Relaxed structures: R-3m Y2C(10-14) on Pmc21 AlGaN2(010) [wurtzite (10-10)]

3 cells of Y2C(10-14) on 5 of AlGaN2(010), with [3-2-1-1] along [201]; the film is strained by +3.2% and −3.3% in the plane and +0.1% along its normal. The learned potential PET-MAD placed the film on the substrate, for up to three pairs of terminations. DFT then relaxed up to 6 Å on each side of the interface, with the rest of the substrate held and the rest of the film rigid, and the same atoms of each slab alone.

The interface (40 Al, 15 C, 40 Ga, 80 N and 30 Y atoms), relaxed in r2SCAN+rVV10:
205
Lattice="-6.2829 5.0877 0 -3.1415 -10.1755 0 0 0 46.08" pbc="T T F"
N -3.141 -8.211 6.864
N -6.283 -3.123 6.864
N -3.141 -3.123 6.864
N -6.283 1.965 6.864
N -3.141 1.965 6.864
Ga -3.142 -10.006 7.078
Ga -6.283 -4.918 7.078
Ga -3.142 -4.918 7.078
Ga -6.283 0.17 7.078
Ga -3.142 0.17 7.078
Al -4.711 -7.644 7.627
Al -7.853 -2.557 7.627
Al -4.711 -2.557 7.627
Al -1.57 -2.557 7.627
Al -4.711 2.531 7.627
N -7.853 -5.753 7.733
N -4.712 -5.753 7.733
N -7.853 -0.666 7.733
N -4.712 -0.666 7.733
N -1.57 -0.666 7.733
N -4.713 -8.281 9.468
N -7.854 -3.193 9.468
N -4.713 -3.193 9.468
N -1.571 -3.193 9.468
N -4.713 1.895 9.468
Al -7.854 -5.076 9.552
Al -4.712 -5.076 9.552
Al -1.571 -5.076 9.552
Al -4.712 0.012 9.552
Al -1.571 0.012 9.552
Ga -3.142 -7.645 10.396
N -6.283 -5.677 10.378
N -3.142 -5.677 10.378
Ga -6.283 -2.557 10.396
Ga -3.142 -2.557 10.396
N -6.283 -0.589 10.378
N -3.142 -0.589 10.378
Ga -6.283 2.53 10.396
Ga -3.142 2.53 10.396
N -6.283 4.499 10.378
Ga -3.142 -10.173 12.236
Ga -6.283 -5.086 12.236
Ga -3.142 -5.086 12.236
Ga -6.283 0.002 12.236
Ga -3.141 0.002 12.236
N -3.142 -8.212 12.265
N -6.283 -3.124 12.265
N -3.142 -3.124 12.265
N -6.283 1.963 12.265
N -3.142 1.963 12.265
Al -4.712 -7.631 13.137
Al -7.854 -2.544 13.137
Al -4.712 -2.544 13.137
Al -1.571 -2.544 13.137
Al -4.712 2.544 13.137
N -7.854 -5.743 13.174
N -4.712 -5.743 13.174
N -7.854 -0.655 13.174
N -4.712 -0.655 13.174
N -1.571 -0.655 13.174
N -4.712 -8.287 14.902
Al -7.854 -5.088 14.939
Al -4.712 -5.088 14.939
Al -1.571 -5.088 14.939
N -7.854 -3.199 14.902
N -4.712 -3.199 14.902
N -1.571 -3.199 14.902
Al -4.712 0 14.939
Al -1.571 0 14.939
N -4.712 1.889 14.902
Ga -6.283 -7.629 15.84
Ga -3.141 -7.629 15.84
N -6.283 -5.668 15.811
N -3.141 -5.668 15.811
Ga -6.283 -2.542 15.84
Ga -3.142 -2.542 15.84
N -6.283 -0.58 15.811
N -3.142 -0.58 15.811
Ga -6.283 2.546 15.84
N -6.283 4.507 15.811
Ga -3.142 -10.173 17.671
N -3.142 -8.212 17.7
Ga -6.283 -5.086 17.671
Ga -3.142 -5.086 17.671
N -6.283 -3.124 17.7
N -3.142 -3.124 17.7
Ga -6.283 0.002 17.671
Ga -3.141 0.002 17.671
N -6.283 1.963 17.7
N -3.142 1.963 17.7
Al -4.712 -7.631 18.572
N -7.854 -5.743 18.609
N -4.712 -5.743 18.609
Al -7.854 -2.544 18.572
Al -4.712 -2.544 18.572
Al -1.571 -2.544 18.572
N -7.854 -0.655 18.609
N -4.712 -0.655 18.609
N -1.571 -0.655 18.609
Al -4.712 2.544 18.572
N -4.712 -8.287 20.337
N -7.854 -3.199 20.337
N -4.712 -3.199 20.337
N -1.571 -3.199 20.337
N -4.712 1.889 20.337
Al -7.854 -5.088 20.374
Al -4.712 -5.088 20.374
Al -1.571 -5.088 20.374
Al -4.712 0 20.374
Al -1.571 0 20.374
N -6.283 -5.668 21.246
N -3.141 -5.668 21.246
N -6.283 -0.58 21.246
N -3.142 -0.58 21.246
N -6.283 4.507 21.246
Ga -6.283 -7.629 21.275
Ga -3.141 -7.629 21.275
Ga -6.283 -2.542 21.275
Ga -3.142 -2.542 21.275
Ga -6.283 2.546 21.275
N -3.147 -8.228 23.114
Ga -6.281 -5.08 23.074
Ga -3.136 -5.068 23.085
N -6.285 -3.119 23.125
N -3.128 -3.114 23.139
Ga -6.272 0.014 23.112
Ga -3.143 0 23.117
Ga -0.023 -0.014 23.1
N -3.138 1.953 23.135
N -6.283 1.966 23.16
Al -4.704 -7.631 24
N -7.848 -5.771 23.973
N -4.71 -5.741 23.983
Al -7.873 -2.533 23.968
Al -4.708 -2.508 23.974
N -7.854 -0.651 24.02
Al -4.696 2.511 24.041
Al -1.569 -2.545 24.062
N -1.586 -0.652 24.071
N -4.714 -0.627 24.089
Al -7.847 -5.079 25.674
Al -4.718 -5.071 25.713
N -7.891 -3.195 25.72
N -4.723 -3.189 25.704
N -4.691 -8.243 25.761
Al -1.592 -5.145 25.791
Al -1.579 0.049 25.841
N -1.561 -3.232 25.858
Al -4.705 -0.037 25.918
N -4.673 1.882 25.858
Ga -6.337 -2.581 26.634
N -6.258 4.588 26.634
N -3.187 -5.634 26.711
N -6.287 -5.545 26.67
Ga -6.189 -7.523 26.773
Ga -3.23 -2.705 26.787
N -6.313 -0.584 26.818
N -3.117 -0.616 26.834
Ga -6.234 2.642 26.772
Ga -3.126 -7.649 26.866
Y -8.121 -4.934 28.518
Y -4.697 -5.6 28.604
Y -7.56 0.509 28.653
Y -2.008 -1.188 28.774
C -6.268 2.535 28.813
C -3.282 -3.272 28.851
Y -4.264 1.395 28.97
Y -5.419 -2.287 29.223
C -6.343 -4.208 29.846
C -7.205 0.18 31.134
Y -3.354 -4.047 31.21
Y -6.394 2.626 31.165
Y -4.854 -8.72 31.448
C -4.114 -6.372 31.402
Y -8.075 -2.084 31.392
C -4.08 2.009 31.358
Y -6.45 -5.748 31.544
Y -4.815 -0.325 31.628
Y -4.071 -6.504 33.862
Y -7.213 0.28 33.862
Y -4.071 1.976 33.862
C -8.01 -2.097 33.96
C -4.869 -0.401 33.96
C -1.727 1.295 33.96
Y -8.81 -4.469 34.059
Y -5.668 -2.773 34.059
Y -2.527 -1.077 34.059
C -8.803 -4.521 36.543
C -5.662 -2.825 36.543
Y -8.019 -2.152 36.457
C -2.52 -1.129 36.543
Y -4.877 -0.457 36.457
Y -1.736 1.239 36.457
Y -6.44 -5.186 36.555
Y -3.299 -3.49 36.555
Y -6.44 3.294 36.555
C -6.388 -5.306 38.955
Y -8.769 -4.651 38.977
C -3.246 -3.61 38.955
Y -5.627 -2.955 38.977
Y -2.486 -1.259 38.977
C -6.388 3.174 38.955
Y -4.08 -5.832 39.206
Y -7.222 0.951 39.206
Y -4.08 2.647 39.206

The strained slab of R-3m Y2C(10-14) alone (15 C and 30 Y atoms), relaxed in r2SCAN+rVV10:
45
Lattice="-6.2829 5.0877 0 -3.1415 -10.1755 0 0 0 24" pbc="T T F"
Y -8.58 -4.313 6.795
Y -5.438 -2.617 6.795
Y -2.297 -0.921 6.795
Y -3.902 -5.529 6.986
C -6.274 -4.86 7.01
C -3.133 -3.163 7.01
Y -7.043 1.255 6.986
Y -3.902 2.951 6.986
C -6.274 3.62 7.01
C -3.858 -5.668 9.402
Y -6.225 -4.994 9.398
Y -3.083 -3.298 9.398
C -6.999 1.116 9.402
C -3.858 2.812 9.402
Y -6.225 3.486 9.398
Y -4.633 -8.061 9.508
Y -7.775 -1.278 9.508
Y -4.633 0.418 9.508
Y -3.829 -5.753 11.9
Y -6.971 1.031 11.9
Y -3.829 2.727 11.9
C -4.627 -8.13 11.998
C -7.768 -1.346 11.998
C -4.627 0.35 11.998
Y -8.567 -3.718 12.098
Y -5.426 -2.022 12.098
Y -2.284 -0.326 12.098
Y -4.635 -8.185 14.496
Y -7.777 -1.401 14.496
Y -4.635 0.295 14.496
Y -6.198 -4.434 14.593
C -8.561 -3.77 14.581
Y -3.056 -2.739 14.593
C -5.419 -2.074 14.581
C -2.278 -0.378 14.581
Y -6.198 4.045 14.593
C -6.146 -4.555 16.993
Y -8.527 -3.9 17.015
C -3.004 -2.859 16.993
Y -5.385 -2.204 17.015
Y -2.244 -0.508 17.015
C -6.146 3.925 16.993
Y -6.979 -6.777 17.244
Y -3.838 -5.081 17.244
Y -6.979 1.703 17.244
